Relaxed structures from a DFT study of Ag at the coincidence interface of Cu(111) with bcc Ta(110)

They can include metastable forms and reference structures, such as a clean host or a free molecule. Learned potentials proposed many of the starting structures, and made any amorphous part.

A periodic cell (AgCu97Ta40), relaxed in r2SCAN with the first 24 atoms held:
138
Lattice="7.5846 4.379 0 -2.5282 8.7579 0 0.9129 1.7468 23.9855" pbc="T T T"
Ta 0.338 3.872 20.048
Ta 3.619 4.77 20.002
Ta 6.896 5.652 20.015
Ta 4.634 7.392 20.05
Ta -0.975 8.268 20.037
Ta 0.043 10.903 19.997
Ta 3.338 11.817 20.033
Ta 1.357 6.507 20.109
Ta 2.33 9.189 20.098
Ta 5.619 10.016 20.083
Cu 1.108 2.26 22.237
Cu 2.27 4.449 22.222
Cu 5.094 4.63 22.236
Cu 1.385 11.192 22.22
Cu 3.554 6.615 22.31
Cu 6.22 6.824 22.319
Cu 0.084 9.008 22.298
Cu 5.026 13.202 22.303
Cu 4.904 8.844 22.408
Cu 3.815 10.988 22.425
Cu 6.289 11.154 22.401
Cu 7.389 9.021 22.455
Cu 1.112 6.769 22.619
Cu 2.482 8.844 22.604
Cu 2.811 2.084 0.333
Cu 0.253 2.038 0.407
Cu 4.067 4.241 0.397
Cu 6.592 4.23 0.386
Cu -0.969 8.665 0.372
Cu 2.808 10.806 0.412
Cu 1.525 4.203 0.496
Cu 2.806 6.374 0.549
Cu 5.313 6.413 0.499
Cu 1.533 8.645 0.502
Cu 4.077 8.593 0.507
Cu 5.354 10.833 0.452
Cu -1.027 4.237 0.588
Cu 0.249 6.455 0.6
Cu 1.56 1.334 2.457
Cu 0.273 3.492 2.545
Cu 2.824 3.508 2.49
Cu 5.348 3.507 2.471
Cu 4.067 5.676 2.545
Cu 6.611 5.689 2.494
Cu 1.538 10.091 2.503
Cu 4.057 10.067 2.514
Cu 5.344 12.276 2.48
Cu -1.023 5.693 2.6
Cu 1.52 5.676 2.584
Cu 0.254 7.905 2.566
Cu 2.774 7.873 2.554
Cu 5.302 7.865 2.581
Cu 0.298 0.583 4.535
Cu 1.567 2.78 4.546
Cu 5.345 4.957 4.547
Cu 4.076 11.506 4.542
Cu 4.087 2.778 4.555
Cu 0.248 4.947 4.63
Cu 2.801 4.958 4.597
Cu -1.013 7.144 4.631
Cu 1.503 7.135 4.629
Cu 4.023 7.142 4.607
Cu 6.59 7.145 4.578
Cu 0.271 9.346 4.591
Cu 2.783 9.321 4.593
Cu 5.296 9.316 4.641
Cu 6.612 4.172 6.545
Cu 2.829 2.046 6.622
Cu 0.324 2.061 6.554
Cu 1.534 4.241 6.641
Cu 4.082 4.239 6.615
Cu 5.285 6.438 6.581
Cu 2.808 10.754 6.618
Cu 0.241 6.397 6.713
Cu 2.761 6.412 6.693
Cu -0.999 8.596 6.676
Cu 1.516 8.574 6.681
Cu 4.023 8.582 6.726
Cu 6.572 8.586 6.692
Cu 5.309 10.754 6.706
Cu 2.794 3.544 8.647
Ag 6.612 5.673 8.622
Cu 2.789 12.159 8.613
Cu 0.304 3.544 8.716
Cu 4.022 5.72 8.705
Cu 1.539 10 8.688
Cu -0.943 10.088 8.678
Cu -0.987 5.675 8.807
Cu 1.523 5.688 8.806
Cu 0.261 7.852 8.782
Cu 5.318 7.924 8.791
Cu 4.031 10.012 8.832
Cu 5.322 12.169 8.757
Cu 2.778 7.839 8.869
Cu 5.314 4.81 10.642
Cu 1.45 11.499 10.591
Cu 1.589 2.82 10.782
Cu 6.685 7.027 10.816
Cu 0.139 9.39 10.764
Cu 0.288 4.851 10.903
Cu 2.928 5.048 10.865
Cu -1.054 7.197 10.88
Cu 4.24 7.205 10.948
Cu 5.4 9.395 10.942
Cu 3.902 11.413 10.918
Cu 5.263 13.64 10.853
Cu 1.421 7.051 10.978
Cu 2.61 9.236 10.991
Ta 0.942 1.726 13.126
Ta 5.284 5.296 13.11
Ta 1.779 11.364 13.096
Ta 1.929 4.343 13.153
Ta -0.293 6.125 13.187
Ta 2.949 6.966 13.195
Ta 6.262 7.921 13.172
Ta 0.746 8.722 13.166
Ta 3.993 9.598 13.2
Ta 5.016 12.228 13.169
Ta 3.617 4.783 15.41
Ta 6.901 5.678 15.417
Ta -0.936 8.29 15.444
Ta 0.081 10.913 15.394
Ta 3.359 11.804 15.432
Ta 0.33 3.92 15.451
Ta 1.342 6.54 15.485
Ta 4.615 7.414 15.466
Ta 2.353 9.171 15.479
Ta 5.63 10.046 15.478
Ta 0.959 1.716 17.723
Ta 1.97 4.347 17.738
Ta 5.247 5.221 17.723
Ta 1.705 11.349 17.725
Ta -0.306 6.087 17.802
Ta 2.97 6.979 17.788
Ta 6.261 7.844 17.766
Ta 0.702 8.719 17.776
Ta 3.982 9.606 17.797
Ta 5.002 12.228 17.752

A periodic cell (AgCu97Ta40), relaxed in r2SCAN with the first 24 atoms held:
138
Lattice="7.5846 4.379 0 -2.5282 8.7579 0 0.9129 1.7468 23.9855" pbc="T T T"
Ta 0.338 3.872 20.048
Ta 3.619 4.77 20.002
Ta 6.896 5.652 20.015
Ta 4.634 7.392 20.05
Ta -0.975 8.268 20.037
Ta 0.043 10.903 19.997
Ta 3.338 11.817 20.033
Ta 1.357 6.507 20.109
Ta 2.33 9.189 20.098
Ta 5.619 10.016 20.083
Cu 1.108 2.26 22.237
Cu 2.27 4.449 22.222
Cu 5.094 4.63 22.236
Cu 1.385 11.192 22.22
Cu 3.554 6.615 22.31
Cu 6.22 6.824 22.319
Cu 0.084 9.008 22.298
Cu 5.026 13.202 22.303
Cu 4.904 8.844 22.408
Cu 3.815 10.988 22.425
Cu 6.289 11.154 22.401
Cu 7.389 9.021 22.455
Cu 1.112 6.769 22.619
Cu 2.482 8.844 22.604
Cu 2.808 2.098 0.333
Cu 0.251 2.053 0.412
Cu 6.59 4.246 0.39
Cu 4.064 4.256 0.398
Cu -0.97 8.681 0.371
Cu 2.807 10.822 0.411
Cu 1.523 4.219 0.499
Cu 5.312 6.427 0.503
Cu 4.077 8.61 0.51
Cu 1.534 8.658 0.499
Cu 5.352 10.85 0.45
Cu -1.029 4.25 0.588
Cu 2.806 6.391 0.552
Cu 0.246 6.471 0.595
Cu 1.557 1.36 2.463
Cu 2.817 3.532 2.491
Cu 5.344 3.535 2.475
Cu 6.608 5.717 2.505
Cu 1.536 10.117 2.498
Cu 4.055 10.101 2.517
Cu 5.341 12.307 2.483
Cu 0.269 3.519 2.551
Cu -1.025 5.723 2.592
Cu 1.516 5.707 2.579
Cu 4.066 5.702 2.551
Cu 0.255 7.933 2.56
Cu 2.779 7.901 2.558
Cu 5.302 7.893 2.585
Cu 4.072 2.813 4.548
Cu 0.292 0.624 4.552
Cu 1.547 2.812 4.561
Cu 0.242 4.993 4.622
Cu 2.788 4.993 4.587
Cu 5.342 4.993 4.56
Cu -1.009 7.191 4.619
Cu 1.508 7.18 4.627
Cu 4.035 7.169 4.616
Cu 6.585 7.184 4.593
Cu 0.273 9.385 4.588
Cu 2.785 9.363 4.593
Cu 5.295 9.364 4.631
Cu 4.07 11.561 4.556
Cu 0.279 2.092 6.604
Cu 2.796 2.091 6.624
Cu 1.514 4.283 6.632
Cu 4.056 4.284 6.594
Cu 6.609 4.259 6.597
Cu 5.32 6.458 6.627
Cu 2.784 10.825 6.607
Cu 0.247 6.457 6.707
Cu 2.761 6.454 6.681
Cu 1.523 8.633 6.692
Cu 4.031 8.606 6.69
Cu -0.992 8.652 6.67
Cu 6.563 8.653 6.685
Cu 5.32 10.833 6.678
Cu 2.773 3.594 8.641
Cu 5.3 3.561 8.594
Cu 6.614 5.729 8.608
Cu 1.495 1.379 8.697
Cu 0.281 3.552 8.689
Cu 4.051 5.771 8.669
Cu 1.449 10.089 8.699
Cu 5.317 12.323 8.748
Cu -0.951 5.735 8.813
Cu 1.523 5.719 8.786
Cu 0.246 7.918 8.79
Cu 5.37 7.879 8.765
Cu 2.739 7.844 8.872
Ag 4.024 10.068 8.889
Cu 3.999 2.879 10.599
Cu 5.353 4.985 10.552
Cu 6.704 7.09 10.733
Cu 1.595 2.877 10.778
Cu 0.131 9.482 10.788
Cu 5.237 13.708 10.827
Cu 0.327 4.9 10.873
Cu 2.948 5.132 10.854
Cu -1.046 7.287 10.892
Cu 4.249 7.312 10.949
Cu 1.419 7.098 10.967
Cu 2.559 9.291 11.043
Cu 5.473 9.475 11.024
Cu 3.857 11.532 11.026
Ta 0.959 1.707 13.118
Ta 1.952 4.323 13.138
Ta 5.269 5.217 13.072
Ta 1.746 11.304 13.108
Ta -0.295 6.078 13.181
Ta 2.96 6.941 13.184
Ta 6.25 7.859 13.152
Ta 0.724 8.677 13.174
Ta 4 9.574 13.215
Ta 5.055 12.209 13.196
Ta 0.33 3.894 15.438
Ta 3.621 4.756 15.402
Ta 6.897 5.652 15.402
Ta 0.076 10.89 15.404
Ta 3.362 11.776 15.435
Ta 1.345 6.513 15.478
Ta 4.618 7.386 15.457
Ta -0.931 8.267 15.459
Ta 2.354 9.143 15.481
Ta 5.635 10.018 15.481
Ta 0.957 1.707 17.722
Ta 1.97 4.337 17.734
Ta 5.248 5.209 17.718
Ta 1.705 11.338 17.728
Ta -0.304 6.073 17.802
Ta 2.974 6.967 17.783
Ta 6.261 7.831 17.76
Ta 0.703 8.706 17.779
Ta 3.985 9.595 17.8
Ta 5.003 12.218 17.756

A periodic cell (AgCu97Ta40), relaxed in r2SCAN with the first 24 atoms held:
138
Lattice="7.5846 4.379 0 -2.5282 8.7579 0 0.9129 1.7468 23.9855" pbc="T T T"
Ta 0.338 3.872 20.048
Ta 3.619 4.77 20.002
Ta 6.896 5.652 20.015
Ta 4.634 7.392 20.05
Ta -0.975 8.268 20.037
Ta 0.043 10.903 19.997
Ta 3.338 11.817 20.033
Ta 1.357 6.507 20.109
Ta 2.33 9.189 20.098
Ta 5.619 10.016 20.083
Cu 1.108 2.26 22.237
Cu 2.27 4.449 22.222
Cu 5.094 4.63 22.236
Cu 1.385 11.192 22.22
Cu 3.554 6.615 22.31
Cu 6.22 6.824 22.319
Cu 0.084 9.008 22.298
Cu 5.026 13.202 22.303
Cu 4.904 8.844 22.408
Cu 3.815 10.988 22.425
Cu 6.289 11.154 22.401
Cu 7.389 9.021 22.455
Cu 1.112 6.769 22.619
Cu 2.482 8.844 22.604
Cu 2.805 2.102 0.333
Cu 0.247 2.056 0.411
Cu 6.585 4.249 0.388
Cu 4.059 4.259 0.398
Cu -0.975 8.684 0.37
Cu 2.803 10.825 0.411
Cu 5.347 10.852 0.45
Cu 1.519 4.223 0.502
Cu 5.307 6.431 0.501
Cu 4.072 8.613 0.511
Cu 1.528 8.662 0.499
Cu -1.033 4.252 0.588
Cu 2.8 6.396 0.553
Cu 0.241 6.475 0.593
Cu 1.549 1.368 2.461
Cu 2.81 3.539 2.496
Cu 5.335 3.542 2.474
Cu 4.054 5.711 2.548
Cu 6.599 5.722 2.498
Cu 1.529 10.125 2.501
Cu 4.046 10.106 2.516
Cu 5.332 12.311 2.481
Cu 0.262 3.525 2.552
Cu -1.034 5.728 2.59
Cu 1.506 5.715 2.581
Cu 0.244 7.94 2.558
Cu 2.767 7.91 2.56
Cu 5.293 7.896 2.583
Cu 0.28 0.632 4.543
Cu 1.54 2.821 4.565
Cu 4.067 2.823 4.558
Cu 0.23 5.001 4.622
Cu 2.774 5.006 4.588
Cu 5.322 5.009 4.55
Cu -1.025 7.194 4.616
Cu 1.49 7.191 4.63
Cu 4.016 7.186 4.618
Cu 6.575 7.188 4.588
Cu 0.264 9.398 4.583
Cu 2.774 9.376 4.601
Cu 5.28 9.363 4.625
Cu 4.056 11.568 4.555
Cu 0.271 2.099 6.603
Cu 2.799 2.105 6.634
Cu 1.501 4.297 6.633
Cu 4.038 4.301 6.596
Cu 6.567 4.287 6.568
Cu 5.291 6.487 6.618
Cu -0.994 8.671 6.641
Cu 2.789 10.827 6.637
Cu 0.222 6.468 6.712
Cu 2.742 6.473 6.683
Cu 1.509 8.648 6.692
Cu 4.009 8.64 6.723
Cu 6.551 8.652 6.674
Cu 5.286 10.802 6.662
Cu 5.232 3.524 8.6
Cu 2.749 3.617 8.65
Cu 6.563 5.8 8.595
Cu 1.508 1.427 8.697
Cu 0.262 3.575 8.683
Cu 4.037 5.793 8.67
Cu 1.495 10.097 8.717
Cu -0.982 5.708 8.805
Cu 1.514 5.747 8.787
Cu 0.287 7.932 8.801
Cu 5.31 7.96 8.765
Ag 5.259 12.285 8.795
Cu 2.766 7.898 8.863
Cu 3.973 10.04 8.859
Cu 5.344 4.976 10.54
Cu 3.952 2.897 10.624
Cu 6.662 7.125 10.701
Cu 1.547 2.895 10.789
Cu 2.935 5.143 10.849
Cu 0.129 9.51 10.793
Cu 0.298 4.931 10.874
Cu 5.214 13.761 10.91
Cu 1.446 7.117 10.964
Cu -1.007 7.311 10.967
Cu 4.232 7.318 10.951
Cu 2.581 9.315 10.991
Cu 5.414 9.51 10.952
Cu 3.825 11.497 10.993
Ta 0.983 1.702 13.145
Ta 1.962 4.32 13.137
Ta 5.279 5.219 13.066
Ta 6.266 7.861 13.133
Ta 1.764 11.296 13.114
Ta -0.293 6.07 13.199
Ta 2.967 6.932 13.191
Ta 0.736 8.667 13.171
Ta 4.004 9.556 13.198
Ta 5.04 12.196 13.192
Ta 0.334 3.891 15.435
Ta 3.629 4.754 15.403
Ta 6.9 5.646 15.403
Ta 0.088 10.886 15.409
Ta 3.367 11.77 15.437
Ta 1.351 6.51 15.485
Ta 4.629 7.382 15.454
Ta -0.929 8.262 15.457
Ta 2.362 9.138 15.479
Ta 5.634 10.011 15.481
Ta 0.96 1.704 17.722
Ta 1.972 4.335 17.735
Ta 5.25 5.208 17.719
Ta 1.708 11.336 17.728
Ta -0.303 6.071 17.802
Ta 2.977 6.966 17.784
Ta 6.264 7.829 17.759
Ta 0.706 8.704 17.781
Ta 3.988 9.592 17.799
Ta 5.004 12.215 17.757

A periodic cell (AgCu97Ta40), relaxed in r2SCAN with the first 24 atoms held:
138
Lattice="7.5846 4.379 0 -2.5282 8.7579 0 0.9129 1.7468 23.9855" pbc="T T T"
Ta 0.338 3.872 20.048
Ta 3.619 4.77 20.002
Ta 6.896 5.652 20.015
Ta 4.634 7.392 20.05
Ta -0.975 8.268 20.037
Ta 0.043 10.903 19.997
Ta 3.338 11.817 20.033
Ta 1.357 6.507 20.109
Ta 2.33 9.189 20.098
Ta 5.619 10.016 20.083
Cu 1.108 2.26 22.237
Cu 2.27 4.449 22.222
Cu 5.094 4.63 22.236
Cu 1.385 11.192 22.22
Cu 3.554 6.615 22.31
Cu 6.22 6.824 22.319
Cu 0.084 9.008 22.298
Cu 5.026 13.202 22.303
Cu 4.904 8.844 22.408
Cu 3.815 10.988 22.425
Cu 6.289 11.154 22.401
Cu 7.389 9.021 22.455
Cu 1.112 6.769 22.619
Cu 2.482 8.844 22.604
Cu 2.818 2.098 0.332
Cu 0.26 2.05 0.409
Cu 6.598 4.244 0.389
Cu 4.073 4.255 0.401
Cu -0.96 8.679 0.368
Cu 2.817 10.822 0.412
Cu 5.363 10.848 0.449
Cu 1.533 4.216 0.499
Cu 5.319 6.427 0.504
Cu 4.087 8.609 0.51
Cu 1.543 8.657 0.5
Cu -1.02 4.247 0.59
Cu 2.815 6.39 0.552
Cu 0.257 6.468 0.595
Cu 1.574 1.357 2.456
Cu 0.286 3.511 2.549
Cu 2.835 3.531 2.495
Cu 5.361 3.535 2.479
Cu 6.622 5.714 2.5
Cu 1.555 10.117 2.498
Cu 4.075 10.101 2.517
Cu 5.359 12.303 2.478
Cu -1.007 5.718 2.592
Cu 1.535 5.701 2.579
Cu 4.08 5.704 2.555
Cu 0.273 7.929 2.557
Cu 2.796 7.9 2.559
Cu 5.316 7.891 2.59
Cu 0.312 0.623 4.538
Cu 1.577 2.804 4.56
Cu 4.103 2.809 4.557
Cu 0.27 4.975 4.614
Cu 2.815 4.991 4.597
Cu 5.361 4.995 4.563
Cu -0.988 7.181 4.615
Cu 1.536 7.171 4.621
Cu 4.056 7.175 4.632
Cu 6.605 7.177 4.591
Cu 0.298 9.381 4.576
Cu 2.819 9.367 4.588
Cu 5.32 9.364 4.64
Cu 4.099 11.562 4.559
Cu 0.311 2.092 6.598
Cu 2.841 2.074 6.629
Cu 1.555 4.268 6.636
Cu 4.095 4.276 6.605
Cu 6.635 4.266 6.591
Cu 5.343 6.462 6.638
Cu 1.579 8.643 6.643
Cu -0.988 8.655 6.633
Cu 2.845 10.819 6.621
Cu 0.276 6.417 6.667
Cu 2.796 6.453 6.705
Cu 4.07 8.629 6.73
Cu 6.592 8.636 6.679
Cu 5.339 10.822 6.708
Cu 2.828 3.576 8.639
Cu 6.651 5.732 8.604
Cu 2.841 12.278 8.598
Cu 1.528 1.416 8.697
Cu 0.306 3.557 8.689
Cu 4.113 5.745 8.694
Cu 1.598 10.128 8.696
Cu -0.995 5.685 8.799
Cu 1.595 5.674 8.811
Ag 0.301 7.917 8.81
Cu 5.379 7.909 8.785
Cu 4.07 10.059 8.831
Cu 5.275 12.265 8.758
Cu 2.886 7.873 8.881
Cu 4.061 2.9 10.597
Cu 5.443 4.956 10.569
Cu 6.747 7.083 10.735
Cu 1.63 2.926 10.779
Cu 0.19 9.567 10.842
Cu 5.314 13.71 10.796
Cu 0.309 4.919 10.875
Cu 3.013 5.115 10.888
Cu 3.926 11.472 10.913
Cu 1.48 7.069 11.029
Cu -1.031 7.274 10.952
Cu 4.29 7.273 10.983
Cu 2.627 9.288 10.977
Cu 5.43 9.457 10.95
Ta 0.956 1.712 13.11
Ta 1.937 4.336 13.144
Ta 5.231 5.225 13.081
Ta 6.241 7.865 13.144
Ta 1.72 11.296 13.097
Ta -0.32 6.077 13.2
Ta 2.969 6.951 13.215
Ta 0.717 8.664 13.181
Ta 3.998 9.582 13.197
Ta 5.013 12.222 13.169
Ta 0.319 3.897 15.436
Ta 3.61 4.757 15.411
Ta 6.888 5.653 15.399
Ta 0.067 10.889 15.399
Ta 3.349 11.78 15.426
Ta 1.335 6.518 15.489
Ta 4.617 7.391 15.467
Ta -0.95 8.268 15.454
Ta 2.35 9.149 15.479
Ta 5.619 10.023 15.482
Ta 0.954 1.706 17.719
Ta 1.965 4.338 17.735
Ta 5.244 5.209 17.72
Ta 1.701 11.339 17.723
Ta -0.311 6.075 17.803
Ta 2.97 6.969 17.789
Ta 6.259 7.831 17.761
Ta 0.698 8.708 17.779
Ta 3.981 9.598 17.798
Ta 4.996 12.22 17.753

A periodic cell (AgCu97Ta40), relaxed in r2SCAN with the first 24 atoms held:
138
Lattice="7.5846 4.379 0 -2.5282 8.7579 0 0.9129 1.7468 23.9855" pbc="T T T"
Ta 0.338 3.872 20.048
Ta 3.619 4.77 20.002
Ta 6.896 5.652 20.015
Ta 4.634 7.392 20.05
Ta -0.975 8.268 20.037
Ta 0.043 10.903 19.997
Ta 3.338 11.817 20.033
Ta 1.357 6.507 20.109
Ta 2.33 9.189 20.098
Ta 5.619 10.016 20.083
Cu 1.108 2.26 22.237
Cu 2.27 4.449 22.222
Cu 5.094 4.63 22.236
Cu 1.385 11.192 22.22
Cu 3.554 6.615 22.31
Cu 6.22 6.824 22.319
Cu 0.084 9.008 22.298
Cu 5.026 13.202 22.303
Cu 4.904 8.844 22.408
Cu 3.815 10.988 22.425
Cu 6.289 11.154 22.401
Cu 7.389 9.021 22.455
Cu 1.112 6.769 22.619
Cu 2.482 8.844 22.604
Cu 2.827 2.073 0.334
Cu 0.268 2.026 0.408
Cu 4.082 4.231 0.399
Cu 6.607 4.221 0.39
Cu -0.952 8.655 0.371
Cu 2.825 10.798 0.415
Cu 1.54 4.191 0.493
Cu 2.823 6.364 0.547
Cu 5.33 6.403 0.504
Cu 1.553 8.634 0.504
Cu 4.096 8.584 0.509
Cu 5.371 10.824 0.45
Cu -1.01 4.224 0.59
Cu 0.266 6.444 0.598
Cu 1.59 1.312 2.457
Cu 0.302 3.469 2.548
Cu 2.85 3.486 2.489
Cu 5.377 3.492 2.478
Cu 6.639 5.671 2.503
Cu 1.572 10.072 2.503
Cu 4.091 10.054 2.518
Cu 5.375 12.259 2.48
Cu -0.99 5.674 2.595
Cu 1.551 5.655 2.577
Cu 4.097 5.658 2.551
Cu 5.336 7.846 2.589
Cu 0.29 7.883 2.56
Cu 2.814 7.853 2.559
Cu 0.338 0.557 4.543
Cu 1.597 2.738 4.551
Cu 4.125 2.748 4.551
Cu 0.292 4.918 4.622
Cu 2.84 4.924 4.591
Cu 5.387 4.935 4.564
Cu -0.967 7.12 4.615
Cu 1.56 7.103 4.622
Cu 4.089 7.11 4.627
Cu 6.633 7.117 4.598
Cu 0.323 9.31 4.578
Cu 2.837 9.295 4.593
Cu 5.345 9.299 4.641
Cu 4.117 11.497 4.555
Cu 0.339 2.003 6.604
Cu 1.581 4.167 6.622
Cu 4.129 4.199 6.608
Cu 6.668 4.186 6.588
Cu 0.342 10.743 6.603
Cu 2.861 10.731 6.611
Cu 0.29 6.369 6.68
Cu 2.857 6.37 6.679
Cu 5.385 6.385 6.651
Cu 1.588 8.527 6.672
Cu 4.099 8.547 6.724
Cu -0.939 8.562 6.655
Cu 6.63 8.563 6.697
Cu 5.359 10.742 6.693
Cu 2.897 3.419 8.622
Cu 6.689 5.623 8.629
Cu 2.894 12.173 8.586
Cu 0.31 3.399 8.728
Cu 4.201 5.648 8.735
Cu -0.942 10.038 8.671
Cu 1.605 9.964 8.655
Cu 5.36 12.19 8.729
Cu -0.991 5.635 8.798
Cu 0.296 7.85 8.764
Cu 5.406 7.826 8.797
Cu 4.093 9.982 8.8
Ag 1.604 5.606 8.876
Cu 2.886 7.829 8.865
Cu 1.617 11.465 10.548
Cu 5.526 4.782 10.622
Cu 0.252 9.38 10.727
Cu 1.725 2.819 10.792
Cu 6.756 6.942 10.795
Cu 5.414 13.63 10.78
Cu -0.997 7.155 10.851
Cu 5.412 9.34 10.926
Cu 4.019 11.364 10.877
Cu 0.269 4.76 10.984
Cu 3.133 4.97 10.995
Cu 4.3 7.156 10.966
Cu 2.682 9.183 10.978
Cu 1.455 6.999 11.066
Ta 0.925 1.761 13.108
Ta 5.224 5.294 13.103
Ta 1.7 11.383 13.073
Ta 4.991 12.275 13.141
Ta 1.896 4.386 13.181
Ta -0.337 6.141 13.2
Ta 2.96 7.002 13.22
Ta 6.231 7.918 13.161
Ta 0.717 8.732 13.159
Ta 3.984 9.64 13.196
Ta 3.595 4.799 15.423
Ta 6.883 5.691 15.407
Ta -0.958 8.307 15.438
Ta 0.059 10.928 15.391
Ta 3.337 11.822 15.414
Ta 0.303 3.933 15.454
Ta 1.322 6.56 15.492
Ta 4.604 7.433 15.471
Ta 2.336 9.192 15.473
Ta 5.607 10.065 15.478
Ta 0.951 1.721 17.719
Ta 1.959 4.354 17.742
Ta 5.242 5.226 17.724
Ta 1.697 11.357 17.72
Ta 4.991 12.236 17.749
Ta -0.319 6.095 17.804
Ta 2.964 6.986 17.792
Ta 6.252 7.849 17.767
Ta 0.694 8.726 17.772
Ta 3.973 9.616 17.794

A periodic cell (Cu98Ta40), relaxed in r2SCAN with the first 24 atoms held:
138
Lattice="7.5846 4.379 0 -2.5282 8.7579 0 0.9129 1.7468 23.9855" pbc="T T T"
Ta 0.338 3.872 20.048
Ta 3.619 4.77 20.002
Ta 6.896 5.652 20.015
Ta 4.634 7.392 20.05
Ta -0.975 8.268 20.037
Ta 0.043 10.903 19.997
Ta 3.338 11.817 20.033
Ta 1.357 6.507 20.109
Ta 2.33 9.189 20.098
Ta 5.619 10.016 20.083
Cu 1.108 2.26 22.237
Cu 2.27 4.449 22.222
Cu 5.094 4.63 22.236
Cu 1.385 11.192 22.22
Cu 3.554 6.615 22.31
Cu 6.22 6.824 22.319
Cu 0.084 9.008 22.298
Cu 5.026 13.202 22.303
Cu 4.904 8.844 22.408
Cu 3.815 10.988 22.425
Cu 6.289 11.154 22.401
Cu 7.389 9.021 22.455
Cu 1.112 6.769 22.619
Cu 2.482 8.844 22.604
Cu 2.817 2.091 0.337
Cu 0.259 2.045 0.414
Cu 4.072 4.249 0.403
Cu 6.598 4.239 0.393
Cu -0.962 8.672 0.376
Cu 2.815 10.815 0.417
Cu 1.531 4.211 0.501
Cu 5.32 6.421 0.507
Cu 4.085 8.602 0.514
Cu 1.542 8.65 0.507
Cu 5.36 10.841 0.455
Cu -1.02 4.242 0.593
Cu 2.813 6.384 0.555
Cu 0.255 6.462 0.602
Cu 1.572 1.346 2.468
Cu 2.833 3.519 2.499
Cu 5.358 3.523 2.484
Cu 6.622 5.704 2.509
Cu 1.552 10.104 2.509
Cu 4.07 10.088 2.526
Cu 5.356 12.292 2.49
Cu 0.284 3.505 2.557
Cu -1.01 5.708 2.603
Cu 1.532 5.691 2.588
Cu 4.08 5.691 2.559
Cu 0.269 7.917 2.571
Cu 2.793 7.887 2.568
Cu 5.316 7.88 2.595
Cu 0.314 0.605 4.556
Cu 1.572 2.793 4.568
Cu 4.099 2.794 4.564
Cu 0.266 4.97 4.633
Cu 2.813 4.975 4.602
Cu 5.362 4.98 4.571
Cu -0.992 7.166 4.635
Cu 1.529 7.156 4.639
Cu 4.055 7.157 4.637
Cu 6.606 7.164 4.602
Cu 2.806 9.344 4.606
Cu 5.313 9.345 4.649
Cu 0.293 9.364 4.597
Cu 4.091 11.542 4.569
Cu 0.311 2.07 6.611
Cu 2.835 2.063 6.635
Cu 6.637 4.242 6.602
Cu 1.547 4.259 6.646
Cu 4.096 4.259 6.615
Cu 5.345 6.446 6.646
Cu 2.83 10.79 6.632
Cu 0.27 6.427 6.718
Cu 2.794 6.43 6.705
Cu -0.971 8.621 6.678
Cu 1.548 8.604 6.693
Cu 4.056 8.604 6.737
Cu 6.591 8.626 6.693
Cu 5.328 10.796 6.714
Cu 2.815 3.568 8.647
Cu 6.646 5.707 8.615
Cu 2.841 12.241 8.603
Cu 1.542 1.35 8.69
Cu 0.306 3.53 8.701
Cu 4.1 5.74 8.699
Cu 1.557 10.054 8.695
Cu 5.322 12.25 8.75
Cu -0.968 5.713 8.806
Cu 1.555 5.702 8.805
Cu 0.285 7.891 8.785
Cu 5.372 7.907 8.787
Cu 4.062 10.04 8.831
Cu 2.812 7.861 8.871
Cu 5.42 4.913 10.57
Cu 1.521 11.596 10.584
Cu 6.734 7.05 10.74
Cu 1.639 2.861 10.779
Cu 0.191 9.459 10.762
Cu 5.307 13.685 10.796
Cu 0.32 4.875 10.879
Cu 2.994 5.091 10.873
Cu -1.018 7.25 10.877
Cu 5.436 9.439 10.941
Cu 3.932 11.453 10.904
Cu 1.448 7.073 10.965
Cu 4.282 7.253 10.962
Cu 2.634 9.271 10.98
Ta 0.95 1.717 13.105
Ta 1.936 4.336 13.139
Ta 5.243 5.248 13.075
Ta 6.25 7.88 13.139
Ta 1.744 11.32 13.089
Ta -0.31 6.096 13.172
Ta 2.953 6.958 13.187
Ta 0.725 8.688 13.156
Ta 4.004 9.588 13.19
Ta 5.019 12.225 13.153
Ta 0.322 3.903 15.432
Ta 3.612 4.767 15.403
Ta 6.89 5.662 15.395
Ta -0.944 8.276 15.438
Ta 0.072 10.898 15.392
Ta 3.354 11.788 15.42
Ta 1.336 6.524 15.474
Ta 4.614 7.399 15.454
Ta 2.35 9.156 15.469
Ta 5.627 10.031 15.47
Ta 0.956 1.709 17.716
Ta 1.967 4.341 17.732
Ta 5.246 5.214 17.716
Ta 1.704 11.342 17.72
Ta 5 12.222 17.747
Ta -0.308 6.079 17.797
Ta 2.969 6.973 17.781
Ta 6.26 7.835 17.758
Ta 0.699 8.711 17.771
Ta 3.982 9.6 17.791
